Relaxed structures from a DFT study of interstitial H in amorphous In-Ga-Zn oxide (In:Ga:Zn = 1:3:2)

They can include metastable forms and reference structures, such as a clean host or a free molecule. Learned potentials proposed many of the starting structures, and made any amorphous part.

A periodic cell (Ga36HIn12O96Zn24, charge +1), relaxed in HSE06:
169
Lattice="12.9185 0 0 0 12.9185 0 0 0 12.9185" pbc="T T T"
O 2.49 2.304 0.059
Ga 10.447 4.788 0.256
O 10.745 11.826 0.252
O 2.063 5.198 0.37
Zn 4.792 8.831 0.476
Zn 7.904 6.546 0.576
Zn 6.462 1.317 0.705
O 6.665 3.172 0.689
O 4.71 10.915 0.668
O 7.144 12.363 0.656
Ga 11.104 1.745 0.887
O 1.246 7.899 0.962
O 11.484 3.55 1.16
O 11.455 8.237 1.17
O 0.597 10.807 1.184
In 2.664 11.333 1.175
O 9.375 5.626 1.43
O 8.565 9.839 1.362
In 9.028 12.104 1.39
O 12.591 0.801 1.481
Ga 12.125 11.95 1.464
Zn 1.467 1.671 1.704
O 4.913 5.424 1.678
O 9.732 1.158 1.944
Ga 5.772 11.969 1.893
Ga 5.634 3.823 2.092
Ga 12.819 7.467 2.142
O 7.347 7.283 2.244
O 2.513 0.133 2.325
In 2.65 4.745 2.304
O 4.729 8.28 2.326
Zn 10.286 9.298 2.269
O 5.995 0.802 2.607
O 1.091 3.357 2.633
Ga 5.609 6.756 2.717
O 4.003 3.162 2.78
Ga 12.313 4.024 2.788
Zn 7.208 9.173 2.763
O 12.573 5.843 2.944
O 2.607 10.119 2.909
O 11.392 10.888 2.875
Zn 9.08 6.425 3.167
Zn 2.957 8.15 3.229
O 5.973 10.71 3.175
Zn 0.655 10.283 3.368
O 8.696 11.703 3.405
O 6.734 3.647 3.551
O 2.593 6.273 3.648
O 9.813 8.14 3.726
O 0.289 8.403 3.706
Zn 10.011 1.795 3.835
Ga 6.717 1.806 3.995
O 11.086 3.508 4.088
Zn 4.201 10.334 4.139
Ga 2.389 12.718 4.132
Ga 10.311 11.62 4.22
Ga 3.729 2.573 4.5
O 5.968 6.34 4.462
O 11.094 0.265 4.628
Zn 7.236 11.239 4.585
O 0.789 11.884 4.597
Zn 0.305 6.634 4.691
O 8.316 1.606 4.784
O 8.839 5.324 4.772
O 3.917 12.062 4.832
O 2.298 1.469 4.883
O 7.362 9.186 4.853
Ga 7.037 4.9 4.993
O 3.91 8.657 5.027
O 5.326 1.885 5.254
Ga 9.141 8.838 5.251
Ga 10.485 4.7 5.432
H 12.776 8.9 5.351
Zn 3.157 5.669 5.464
Ga 12.595 0.006 5.642
O 9.951 10.495 5.628
O 3.122 3.803 5.707
O 11.715 6.047 5.897
In 5.763 8.051 5.856
O 6.744 12.241 6.091
Zn 4.767 0.089 6.228
O 1.49 6.635 6.255
O 12.642 9.031 6.313
Zn 8.031 0.816 6.53
O 6.267 4.302 6.515
O 12.75 1.546 6.551
In 1.829 2.408 6.773
O 4.217 6.667 6.779
O 9.436 7.942 6.803
In 2.775 8.177 6.822
O 2.356 10.222 6.981
Ga 5.452 2.762 7.145
O 10.355 3.856 7.062
O 9.76 0.306 7.215
O 6.915 6.944 7.173
Zn 0.29 5.515 7.32
O 12.48 11.81 7.305
O 3.873 1.602 7.356
O 5.507 9.636 7.364
Ga 0.614 10.283 7.395
In 11.388 7.787 7.461
Ga 6.429 11.205 7.605
In 10.138 11.249 7.598
In 10.857 1.968 7.655
O 6.848 1.712 7.846
O 0.806 3.823 7.881
In 5.497 5.755 8.102
O 4.889 12.208 8.139
Ga 8.274 7.54 8.179
O 8.098 11.037 8.328
O 10.803 9.519 8.523
O 4.896 3.849 8.647
In 3.875 10.382 8.619
Zn 10.501 5.014 8.659
O 12.113 6.359 8.724
Zn 0.172 0.091 8.821
O 1.627 1.406 8.779
Ga 3.392 0.619 8.876
O 3.068 8.449 8.948
O 9.054 6.145 9.119
O 0.41 9.458 9.068
O 11.978 1.598 9.394
O 9.303 2.23 9.411
Ga 0.396 2.938 9.445
O 2.607 11.896 9.437
Ga 7.574 1.681 9.529
O 7.755 8.419 9.723
O 5.525 6.828 9.942
O 11.533 4.031 10.002
Ga 11.739 10.137 9.994
O 10.308 11.612 9.99
Ga 1.663 8.491 10.093
Ga 8.481 11.534 10.053
Ga 4.891 3.161 10.311
O 5.237 10.251 10.346
O 7.343 0.049 10.372
O 3.93 1.572 10.39
Ga 6.029 8.573 10.387
O 12.798 11.772 10.479
Zn 12.72 5.592 10.631
Ga 10.449 2.737 10.733
O 6.704 2.881 10.717
Zn 8.176 6.682 10.714
O 1.105 3.947 10.795
Ga 1.653 11.458 10.933
O 1.205 6.981 11.02
Zn 11.206 12.64 11.396
O 4.142 4.29 11.517
O 11.778 9.102 11.52
O 1.827 9.733 11.503
O 7.899 10.735 11.566
Zn 5.003 6.071 11.683
In 5.985 11.739 11.696
O 10.953 1.513 11.996
O 9.35 3.774 12.011
Ga 2.394 3.884 12.045
O 7.069 5.625 12.001
Ga 3.409 1.005 12.11
Ga 7.502 3.84 12.095
O 11.446 5.988 12.174
O 9.097 7.755 12.233
O 6.422 8.509 12.303
O 2.336 12.447 12.298
O 3.853 7.459 12.382
Ga 10.934 7.722 12.386
O 5.067 0.486 12.577
Ga 2.152 6.92 12.622
Ga 8.083 9.272 12.584
Zn 0.348 9.358 12.819

A periodic cell (Ga36HIn12O96Zn24, charge +1), relaxed in r2SCAN:
169
Lattice="12.9185 0 0 0 12.9185 0 0 0 12.9185" pbc="T T T"
O 2.459 2.285 0.067
O 10.756 11.799 0.218
Ga 10.381 4.775 0.259
O 2.137 5.185 0.368
Zn 4.772 8.829 0.453
O 6.649 3.134 0.642
Zn 7.677 6.412 0.644
Zn 6.434 1.297 0.697
O 4.708 10.888 0.666
O 7.111 12.341 0.679
Ga 11.07 1.712 0.886
O 1.347 7.891 0.908
O 11.418 3.522 1.163
O 11.507 8.073 1.239
O 0.601 10.759 1.154
In 2.658 11.308 1.165
O 8.718 9.85 1.313
In 9.024 12.068 1.348
O 5.62 5.636 1.37
O 9.278 5.595 1.433
Ga 12.125 11.886 1.437
O 12.554 0.745 1.462
Zn 1.429 1.549 1.642
O 9.686 1.124 1.933
Ga 5.731 11.962 1.918
Ga 5.66 3.953 2.008
Ga 0.043 7.322 2.081
O 2.568 0.131 2.298
O 7.475 7.504 2.265
O 4.548 8.247 2.279
Zn 10.373 9.231 2.27
In 2.19 4.679 2.373
O 5.906 0.81 2.595
Ga 5.74 6.953 2.643
O 0.947 3.085 2.731
O 3.971 3.472 2.746
O 0.123 5.612 2.697
Ga 12.23 3.932 2.805
Zn 7.441 9.36 2.8
O 11.456 10.817 2.901
O 2.589 10.241 2.977
Zn 9.086 6.487 3.142
Zn 2.813 8.239 3.243
O 5.999 10.691 3.192
Zn 0.611 10.268 3.442
O 8.69 11.586 3.384
O 6.708 3.657 3.504
O 0.646 8.296 3.549
O 2.954 6.158 3.682
Zn 9.964 1.759 3.82
H 3.92 6.04 3.751
O 9.957 8.116 3.79
Ga 6.676 1.822 3.95
O 10.968 3.513 4.069
Ga 2.408 12.681 4.103
Zn 4.23 10.327 4.153
Ga 10.311 11.568 4.211
Ga 3.713 2.623 4.4
O 5.874 6.348 4.375
O 11.07 0.241 4.571
Zn 7.244 11.244 4.641
O 0.787 11.887 4.601
O 8.27 1.572 4.742
O 8.777 5.388 4.747
O 2.333 1.458 4.816
O 3.946 12.057 4.83
Ga 6.981 4.918 4.933
O 7.429 9.18 4.886
O 3.883 8.649 5.003
Zn 12.885 7.386 5.095
O 5.285 1.929 5.205
Ga 9.216 8.807 5.308
Ga 10.412 4.734 5.412
Ga 12.556 12.901 5.624
O 3.061 3.768 5.68
O 9.943 10.505 5.662
Zn 2.963 5.593 5.773
O 11.697 6.021 5.816
In 5.757 8.061 5.836
O 6.709 12.263 6.104
Zn 4.746 0.114 6.22
O 1.438 6.69 6.289
O 12.549 8.943 6.309
Zn 8.005 0.832 6.51
O 12.714 1.539 6.506
O 6.226 4.331 6.472
In 1.8 2.355 6.725
O 4.201 6.678 6.797
In 2.768 8.224 6.824
O 9.497 7.922 6.862
O 10.322 3.873 7.038
O 2.296 10.258 7
Ga 5.422 2.779 7.107
O 6.927 6.953 7.142
O 9.735 0.324 7.162
Zn 0.162 5.458 7.208
O 3.868 1.596 7.335
O 5.466 9.649 7.336
Ga 0.519 10.192 7.319
O 12.419 11.779 7.297
In 10.836 1.978 7.645
Ga 6.401 11.212 7.62
In 10.127 11.279 7.629
In 11.417 7.914 7.717
O 6.824 1.726 7.812
O 0.795 3.818 7.836
In 5.513 5.768 8.113
Ga 8.272 7.548 8.186
O 4.868 12.216 8.161
O 8.07 11.042 8.337
O 4.855 3.854 8.613
Zn 10.494 5.011 8.637
In 3.846 10.383 8.645
O 1.611 1.381 8.733
O 12.118 6.301 8.735
O 10.624 9.551 8.706
Zn 0.164 0.054 8.79
Ga 3.387 0.611 8.862
O 3.042 8.448 8.951
O 9.069 6.145 9.112
O 0.294 9.385 9.06
O 11.977 1.565 9.376
O 9.291 2.21 9.388
Ga 0.391 2.926 9.412
Ga 7.556 1.651 9.498
O 2.591 11.904 9.455
O 7.742 8.4 9.744
O 5.481 6.808 9.946
O 11.533 4.002 9.966
O 10.284 11.703 9.999
Ga 1.61 8.468 10.062
Ga 11.699 10.165 10.072
Ga 8.464 11.524 10.072
Ga 4.876 3.158 10.279
O 7.311 0.037 10.376
O 3.889 1.584 10.378
Ga 6.012 8.527 10.417
O 5.226 10.214 10.36
O 12.784 11.759 10.484
Zn 12.72 5.553 10.619
Ga 10.437 2.728 10.715
O 6.686 2.86 10.665
Zn 8.268 6.679 10.739
O 1.116 3.923 10.78
Ga 1.64 11.451 10.942
O 1.191 6.951 11.007
Zn 11.219 12.676 11.387
O 4.164 4.267 11.53
O 1.831 9.714 11.467
O 11.772 9.092 11.585
O 7.911 10.715 11.595
Zn 5.076 6.027 11.734
In 5.971 11.703 11.713
O 7.106 5.59 11.898
O 10.966 1.526 11.99
O 9.337 3.744 11.986
Ga 7.487 3.8 12.048
Ga 2.412 3.858 12.033
Ga 3.391 0.997 12.099
O 11.446 5.929 12.178
O 9.126 7.707 12.249
O 3.903 7.459 12.301
O 6.44 8.473 12.341
O 2.296 12.452 12.309
Ga 10.953 7.67 12.421
O 5.042 0.467 12.566
Ga 2.219 6.896 12.56
Ga 8.122 9.217 12.582
Zn 0.391 9.314 12.802

A periodic cell (Ga36HIn12O96Zn24, charge +1), relaxed in HSE06:
169
Lattice="12.9185 0 0 0 12.9185 0 0 0 12.9185" pbc="T T T"
O 2.471 2.275 0.045
O 10.753 11.815 0.232
Ga 10.366 4.781 0.262
O 2.146 5.173 0.362
Zn 4.771 8.815 0.453
O 6.631 3.131 0.642
Zn 6.41 1.29 0.698
Zn 7.632 6.38 0.667
O 4.701 10.894 0.683
O 7.12 12.334 0.681
Ga 11.065 1.711 0.878
O 1.328 7.875 0.89
O 0.608 10.773 1.148
O 11.395 3.523 1.165
O 11.501 8.062 1.246
In 2.661 11.324 1.176
O 8.725 9.856 1.303
O 12.55 0.748 1.444
O 5.667 5.639 1.41
O 9.264 5.604 1.428
Ga 12.128 11.891 1.438
In 9.024 12.068 1.355
Zn 1.427 1.55 1.622
O 9.694 1.111 1.93
Ga 5.748 11.945 1.916
Ga 5.663 3.952 2.021
Ga 0.044 7.32 2.08
O 2.554 0.133 2.306
O 7.47 7.522 2.272
O 4.544 8.232 2.279
Zn 10.378 9.234 2.27
In 2.182 4.676 2.361
O 5.912 0.794 2.593
O 0.945 3.09 2.709
O 0.122 5.604 2.673
Ga 5.75 6.967 2.67
O 3.971 3.49 2.758
Ga 12.229 3.929 2.794
Zn 7.473 9.371 2.818
O 11.465 10.821 2.899
O 2.593 10.235 2.967
Zn 9.075 6.495 3.145
O 6.008 10.691 3.2
Zn 2.823 8.238 3.256
Zn 0.624 10.269 3.438
O 8.705 11.558 3.383
O 6.706 3.649 3.513
O 0.645 8.288 3.547
H 3.908 6.013 3.728
O 2.949 6.143 3.672
Zn 9.963 1.745 3.82
O 9.926 8.137 3.794
Ga 6.669 1.816 3.949
O 10.976 3.502 4.059
Ga 2.402 12.701 4.111
Zn 4.223 10.336 4.151
Ga 10.321 11.553 4.214
Ga 3.713 2.641 4.414
O 5.891 6.354 4.391
O 11.068 0.224 4.585
Zn 7.251 11.242 4.65
O 0.788 11.898 4.599
O 8.261 1.549 4.731
O 8.786 5.371 4.741
O 2.337 1.473 4.824
O 3.926 12.059 4.84
Ga 6.988 4.916 4.937
O 7.43 9.185 4.913
O 3.895 8.654 5.017
Zn 12.894 7.389 5.111
O 5.282 1.934 5.199
Ga 9.214 8.812 5.328
Ga 10.423 4.716 5.402
Ga 12.557 12.897 5.63
O 3.042 3.776 5.684
O 9.946 10.508 5.673
Zn 2.965 5.604 5.769
O 11.713 5.992 5.785
In 5.76 8.068 5.85
O 6.711 12.26 6.113
Zn 4.751 0.12 6.215
O 1.448 6.704 6.304
O 12.54 8.935 6.326
Zn 8.011 0.833 6.511
O 12.72 1.532 6.509
O 6.229 4.328 6.468
In 1.799 2.361 6.727
O 4.205 6.683 6.803
In 2.781 8.223 6.836
O 9.502 7.922 6.878
O 10.33 3.857 7.029
O 2.287 10.239 7.012
Ga 5.436 2.78 7.115
O 6.921 6.954 7.141
O 9.744 0.331 7.178
Zn 0.157 5.463 7.204
O 3.881 1.606 7.335
O 5.466 9.655 7.347
Ga 0.513 10.184 7.329
O 12.428 11.776 7.295
Ga 6.4 11.215 7.627
In 10.123 11.29 7.632
In 10.848 1.977 7.65
In 11.412 7.934 7.737
O 6.836 1.731 7.819
O 0.794 3.819 7.833
In 5.513 5.772 8.104
Ga 8.269 7.525 8.187
O 4.861 12.214 8.156
O 8.072 11.062 8.342
O 4.881 3.864 8.615
Zn 10.476 5.004 8.63
In 3.846 10.389 8.646
O 1.622 1.383 8.715
O 12.09 6.304 8.719
O 10.641 9.579 8.701
Zn 0.174 0.058 8.785
Ga 3.392 0.613 8.851
O 3.04 8.464 8.953
O 9.038 6.118 9.114
O 0.29 9.38 9.067
O 11.991 1.572 9.363
O 9.293 2.212 9.398
Ga 0.391 2.931 9.404
Ga 7.561 1.652 9.506
O 2.597 11.907 9.456
O 7.747 8.397 9.732
O 5.483 6.832 9.919
O 11.523 4.002 9.963
O 10.285 11.697 10.018
Ga 1.61 8.469 10.061
Ga 11.704 10.173 10.082
Ga 8.468 11.526 10.077
Ga 4.876 3.153 10.271
O 7.321 0.038 10.378
O 3.89 1.584 10.367
Ga 6.027 8.543 10.406
O 5.235 10.225 10.354
O 12.791 11.763 10.484
Zn 12.706 5.552 10.62
Ga 10.423 2.745 10.724
O 6.68 2.852 10.671
Zn 8.269 6.686 10.749
O 1.106 3.914 10.78
Ga 1.645 11.452 10.939
O 1.195 6.946 10.995
Zn 11.219 12.681 11.394
O 4.15 4.269 11.5
O 1.825 9.715 11.457
O 11.772 9.095 11.59
O 7.897 10.704 11.584
Zn 5.058 6.035 11.676
In 5.982 11.701 11.707
O 7.09 5.586 11.891
O 10.959 1.536 11.985
O 9.321 3.748 11.995
Ga 7.471 3.8 12.05
Ga 2.41 3.851 12.022
Ga 3.399 0.985 12.081
O 11.426 5.934 12.178
O 9.131 7.722 12.238
O 3.892 7.444 12.305
O 6.436 8.481 12.33
O 2.311 12.441 12.306
Ga 10.949 7.676 12.428
O 5.051 0.454 12.536
Ga 2.211 6.884 12.554
Ga 8.118 9.216 12.584
Zn 0.401 9.32 12.8

A periodic cell (Ga36HIn12O96Zn24, charge +1), relaxed in r2SCAN:
169
Lattice="12.9185 0 0 0 12.9185 0 0 0 12.9185" pbc="T T T"
O 2.422 2.283 0.039
Ga 10.378 4.811 0.267
O 2.059 5.189 0.314
O 10.717 11.785 0.256
Zn 4.785 8.85 0.466
O 6.711 3.135 0.638
Zn 6.467 1.303 0.675
Zn 7.513 6.355 0.747
O 4.706 10.927 0.675
O 7.104 12.355 0.693
Ga 11.062 1.74 0.893
O 1.335 7.917 0.928
O 11.434 3.552 1.165
O 0.588 10.799 1.2
In 2.654 11.348 1.188
O 5.491 5.581 1.332
O 11.48 8.13 1.251
O 9.229 5.598 1.414
O 8.543 9.814 1.436
In 8.995 12.049 1.403
O 12.544 0.772 1.49
Ga 12.091 11.91 1.475
Zn 1.419 1.608 1.649
O 9.68 1.146 1.935
Ga 5.725 11.999 1.938
Ga 5.643 3.899 1.966
Ga 0.009 7.37 2.094
O 2.551 0.178 2.337
In 2.258 4.794 2.328
O 4.784 8.433 2.342
Zn 10.25 9.207 2.29
O 7.285 7.294 2.415
O 5.902 0.859 2.593
O 3.956 3.373 2.643
O 0.119 5.668 2.733
O 1.014 3.178 2.751
Ga 12.261 3.977 2.799
Ga 5.364 6.757 2.755
Zn 6.99 9.155 2.764
O 11.385 10.82 2.898
O 2.593 10.241 2.974
Zn 8.989 6.46 3.149
Zn 2.855 8.264 3.15
O 3.279 6.309 3.277
O 5.932 10.773 3.254
Zn 0.594 10.278 3.428
O 8.663 11.75 3.443
O 6.672 3.681 3.497
O 0.606 8.341 3.548
Zn 9.966 1.778 3.816
O 9.936 8.054 3.796
Ga 6.69 1.85 3.951
O 11.006 3.534 4.073
Ga 2.361 12.707 4.13
Zn 4.18 10.338 4.226
Ga 10.285 11.583 4.223
Ga 3.732 2.559 4.282
O 5.771 6.285 4.512
O 11.053 0.253 4.594
Zn 7.256 11.201 4.638
O 0.755 11.897 4.595
O 8.275 1.668 4.78
O 8.767 5.356 4.78
O 2.321 1.514 4.851
O 7.374 9.166 4.887
O 3.872 12.077 4.889
H 2.06 4.126 5.014
Ga 6.973 4.904 4.96
Zn 0.029 7.312 5.047
O 3.879 8.621 5.021
O 5.256 1.951 5.187
Zn 3.576 5.928 5.203
O 2.961 3.995 5.348
Ga 9.165 8.784 5.267
Ga 10.43 4.741 5.422
O 9.939 10.47 5.645
Ga 12.516 12.867 5.654
O 11.699 6.045 5.868
In 5.768 8.091 5.919
O 1.599 6.524 6.013
O 6.716 12.263 6.102
Zn 4.772 0.136 6.212
O 12.717 8.814 6.388
Zn 8.03 0.808 6.492
O 12.705 1.508 6.523
O 6.167 4.317 6.479
In 1.792 2.235 6.791
O 4.227 6.721 6.838
O 9.46 7.938 6.845
In 2.663 8.144 6.801
O 10.335 3.864 7.046
O 2.318 10.224 6.993
O 9.741 0.281 7.179
Ga 5.47 2.769 7.178
Zn 0.372 5.493 7.163
O 6.935 6.921 7.204
O 3.866 1.657 7.34
O 12.415 11.746 7.304
O 5.494 9.681 7.367
Ga 0.544 10.176 7.364
In 10.814 1.959 7.648
In 11.392 7.815 7.636
Ga 6.411 11.248 7.642
In 10.118 11.22 7.627
O 6.852 1.694 7.83
O 0.862 3.782 7.792
O 4.85 12.244 8.141
In 5.48 5.782 8.169
Ga 8.294 7.539 8.215
O 8.075 11.025 8.359
Zn 10.578 5.021 8.614
In 3.843 10.345 8.62
O 1.623 1.304 8.744
O 4.892 3.849 8.665
O 12.255 6.275 8.682
O 10.694 9.5 8.666
Zn 0.136 0.025 8.834
Ga 3.419 0.577 8.872
O 3.015 8.409 8.927
O 0.36 9.481 9.127
O 9.219 6.224 9.155
O 11.988 1.58 9.365
O 9.313 2.195 9.399
Ga 0.381 2.951 9.396
Ga 7.583 1.625 9.524
O 2.637 11.868 9.489
O 7.743 8.382 9.764
O 11.571 4.004 9.967
O 5.434 6.817 9.995
O 10.291 11.643 10.021
Ga 1.629 8.491 10.092
Ga 11.713 10.151 10.069
Ga 8.465 11.481 10.103
Ga 4.903 3.143 10.326
O 7.322 0.01 10.383
O 3.897 1.58 10.375
Ga 6.02 8.522 10.438
O 5.233 10.212 10.352
O 12.786 11.78 10.521
Zn 12.741 5.578 10.617
Ga 10.471 2.724 10.717
O 6.719 2.843 10.682
O 1.158 3.948 10.72
Zn 8.343 6.703 10.788
O 1.189 6.974 11.015
Ga 1.647 11.444 10.955
Zn 11.194 12.639 11.43
O 1.863 9.719 11.517
O 4.184 4.249 11.571
O 11.803 9.11 11.594
O 7.899 10.703 11.637
In 5.957 11.697 11.733
Zn 5.071 6.027 11.789
O 7.131 5.602 11.907
O 10.981 1.514 11.996
Ga 7.532 3.815 12.041
O 9.378 3.753 11.972
Ga 2.409 3.861 12.014
Ga 3.387 1.001 12.099
O 11.452 5.957 12.179
O 9.152 7.764 12.262
O 2.296 12.457 12.324
O 3.894 7.453 12.387
Ga 10.965 7.702 12.432
O 6.43 8.459 12.352
O 5.049 0.495 12.559
Ga 2.193 6.917 12.573
Ga 8.098 9.213 12.65
Zn 0.393 9.358 12.834

A periodic cell (Ga36HIn12O96Zn24, charge +1), relaxed in HSE06:
169
Lattice="12.9185 0 0 0 12.9185 0 0 0 12.9185" pbc="T T T"
O 2.438 2.276 0.026
Ga 10.361 4.817 0.278
O 2.082 5.183 0.314
O 10.726 11.811 0.268
Zn 4.789 8.828 0.472
O 6.686 3.133 0.644
Zn 6.437 1.297 0.682
O 4.702 10.937 0.691
O 7.117 12.351 0.692
Zn 7.477 6.334 0.763
Ga 11.066 1.743 0.889
O 1.323 7.902 0.907
O 11.419 3.556 1.172
O 0.599 10.815 1.183
In 2.66 11.364 1.204
O 11.482 8.116 1.254
O 5.511 5.587 1.389
O 9.21 5.607 1.413
O 8.581 9.825 1.409
In 9.004 12.062 1.401
O 12.548 0.781 1.481
Ga 12.105 11.92 1.474
Zn 1.427 1.612 1.647
O 9.694 1.141 1.932
Ga 5.75 11.974 1.935
Ga 5.644 3.902 1.992
Ga 0.016 7.361 2.087
In 2.267 4.793 2.32
O 4.705 8.406 2.336
Zn 10.28 9.215 2.292
O 2.542 0.178 2.351
O 7.28 7.337 2.4
O 5.914 0.831 2.596
O 3.96 3.366 2.657
O 0.122 5.657 2.701
O 1.025 3.188 2.757
Ga 12.267 3.975 2.793
Ga 5.381 6.786 2.786
Zn 7.119 9.188 2.79
O 11.413 10.826 2.9
O 2.585 10.251 2.976
Zn 8.973 6.472 3.154
Zn 2.841 8.251 3.17
O 5.969 10.746 3.243
O 3.247 6.278 3.326
Zn 0.6 10.277 3.428
O 8.69 11.707 3.429
O 6.676 3.67 3.51
O 0.609 8.33 3.542
Zn 9.972 1.767 3.818
O 9.905 8.08 3.799
Ga 6.687 1.842 3.95
O 11.019 3.522 4.066
Ga 2.369 12.687 4.14
Zn 4.198 10.325 4.189
Ga 10.305 11.57 4.226
Ga 3.731 2.545 4.29
O 5.84 6.32 4.513
O 11.059 0.238 4.606
Zn 7.271 11.208 4.644
O 0.76 11.896 4.61
O 8.271 1.631 4.765
O 8.782 5.34 4.772
O 2.336 1.488 4.872
H 1.99 3.993 4.894
O 7.393 9.175 4.918
O 3.885 12.059 4.88
Ga 6.983 4.908 4.961
O 3.892 8.628 5.039
Zn 0.02 7.346 5.074
O 5.256 1.947 5.18
O 2.859 3.961 5.317
Zn 3.409 5.913 5.251
Ga 9.179 8.791 5.299
Ga 10.444 4.724 5.413
O 9.939 10.482 5.66
Ga 12.525 12.87 5.66
O 11.722 6.012 5.838
In 5.772 8.079 5.906
O 1.58 6.594 6.08
O 6.721 12.259 6.109
Zn 4.772 0.133 6.202
O 12.641 8.855 6.373
Zn 8.034 0.81 6.499
O 12.711 1.511 6.523
O 6.179 4.309 6.474
In 1.791 2.239 6.795
O 4.222 6.692 6.82
In 2.718 8.168 6.831
O 9.476 7.928 6.867
O 10.346 3.849 7.037
O 2.302 10.216 7.017
O 9.75 0.294 7.195
Ga 5.484 2.77 7.183
Zn 0.336 5.486 7.16
O 6.926 6.929 7.202
O 3.879 1.671 7.337
O 12.421 11.751 7.307
O 5.486 9.676 7.372
Ga 0.528 10.17 7.358
Ga 6.409 11.238 7.638
In 10.115 11.238 7.631
In 10.826 1.961 7.657
In 11.396 7.857 7.678
O 6.863 1.701 7.839
O 0.869 3.786 7.799
In 5.483 5.782 8.149
O 4.846 12.243 8.13
Ga 8.288 7.518 8.216
O 8.074 11.048 8.36
Zn 10.548 5.016 8.609
In 3.849 10.36 8.632
O 1.639 1.298 8.721
O 4.918 3.859 8.662
O 12.208 6.281 8.675
O 10.688 9.535 8.676
Zn 0.149 0.032 8.826
Ga 3.426 0.582 8.861
O 3.026 8.433 8.942
O 0.336 9.445 9.111
O 9.162 6.182 9.158
O 12.005 1.586 9.353
O 9.316 2.201 9.411
Ga 0.371 2.965 9.394
Ga 7.589 1.632 9.532
O 2.654 11.875 9.502
O 7.747 8.383 9.753
O 11.557 4.004 9.963
O 5.447 6.838 9.958
O 10.293 11.652 10.037
Ga 1.623 8.49 10.084
Ga 11.715 10.162 10.078
Ga 8.47 11.493 10.102
Ga 4.903 3.141 10.316
O 5.247 10.227 10.348
O 7.333 0.018 10.387
O 3.896 1.584 10.365
Ga 6.031 8.539 10.425
O 12.797 11.778 10.513
Zn 12.723 5.579 10.623
Ga 10.452 2.746 10.732
O 6.713 2.841 10.689
O 1.139 3.939 10.734
Zn 8.324 6.706 10.795
O 1.194 6.969 11.002
Ga 1.655 11.448 10.957
Zn 11.202 12.654 11.43
O 4.167 4.255 11.537
O 1.85 9.72 11.495
O 11.802 9.113 11.597
O 7.893 10.702 11.622
Zn 5.051 6.036 11.722
In 5.972 11.697 11.728
O 7.106 5.597 11.909
O 10.983 1.531 11.992
O 9.358 3.758 11.989
Ga 2.407 3.855 12.008
Ga 3.395 0.992 12.084
Ga 7.511 3.815 12.052
O 11.43 5.959 12.184
O 9.156 7.778 12.243
O 6.43 8.476 12.34
O 2.311 12.45 12.326
O 3.888 7.445 12.368
Ga 10.961 7.707 12.435
O 5.059 0.485 12.525
Ga 2.192 6.908 12.562
Ga 8.101 9.217 12.638
Zn 0.403 9.36 12.83
